Relaxed crystal structures

NpPt2GeSi (P4/nmm), relaxed in r2SCAN:
{"group": "P4/nmm", "origin": 2, "cell": {"a": 4.299, "c": 9.84}, "sites": [["Np", "2c", 0.25, 0.25, 0.2582], ["Pt", "2a", 0.75, 0.25, 0], ["Pt", "2c", 0.25, 0.25, 0.6137], ["Si", "2b", 0.75, 0.25, 0.5], ["Ge", "2c", 0.25, 0.25, 0.8642]]}

NpIrPtGaSi (P4/nmm), relaxed in r2SCAN:
{"group": "P4/nmm", "origin": 2, "cell": {"a": 4.123, "c": 10.464}, "sites": [["Np", "2c", 0.25, 0.25, 0.2465], ["Ir", "2a", 0.75, 0.25, 0], ["Pt", "2c", 0.25, 0.25, 0.6499], ["Ga", "2b", 0.75, 0.25, 0.5], ["Si", "2c", 0.25, 0.25, 0.8789]]}

NpIrPtGaSi (Cmme), relaxed in r2SCAN:
{"group": "Cmme", "cell": {"a": 5.591, "b": 6.39, "c": 10.021}, "sites": [["Np", "4g", 0, 0.25, 0.256], ["Ir", "4g", 0, 0.25, 0.6399], ["Pt", "4a", 0.25, 0, 0], ["Ga", "4b", 0.25, 0, 0.5], ["Si", "4g", 0, 0.25, 0.8725]]}

UIrPtGaSi (P4/nmm), relaxed in r2SCAN:
{"group": "P4/nmm", "origin": 2, "cell": {"a": 4.117, "c": 10.37}, "sites": [["U", "2c", 0.25, 0.25, 0.247], ["Ir", "2a", 0.75, 0.25, 0], ["Pt", "2c", 0.25, 0.25, 0.6494], ["Ga", "2b", 0.75, 0.25, 0.5], ["Si", "2c", 0.25, 0.25, 0.8774]]}

URuPtGaSi (P4/nmm), relaxed in r2SCAN:
{"group": "P4/nmm", "origin": 2, "cell": {"a": 4.222, "c": 9.853}, "sites": [["U", "2c", 0.25, 0.25, 0.2369], ["Ru", "2a", 0.75, 0.25, 0], ["Pt", "2c", 0.25, 0.25, 0.6447], ["Ga", "2b", 0.75, 0.25, 0.5], ["Si", "2c", 0.25, 0.25, 0.8844]]}

UPt2GaSi (I4mm), relaxed in r2SCAN:
{"group": "I4mm", "cell": {"a": 4.068, "c": 10.733}, "sites": [["U", "2a", 0, 0, 0], ["Pt", "4b", 0, 0.5, 0.2564], ["Si", "2a", 0, 0, 0.3822], ["Ga", "2a", 0, 0, 0.6125]]}
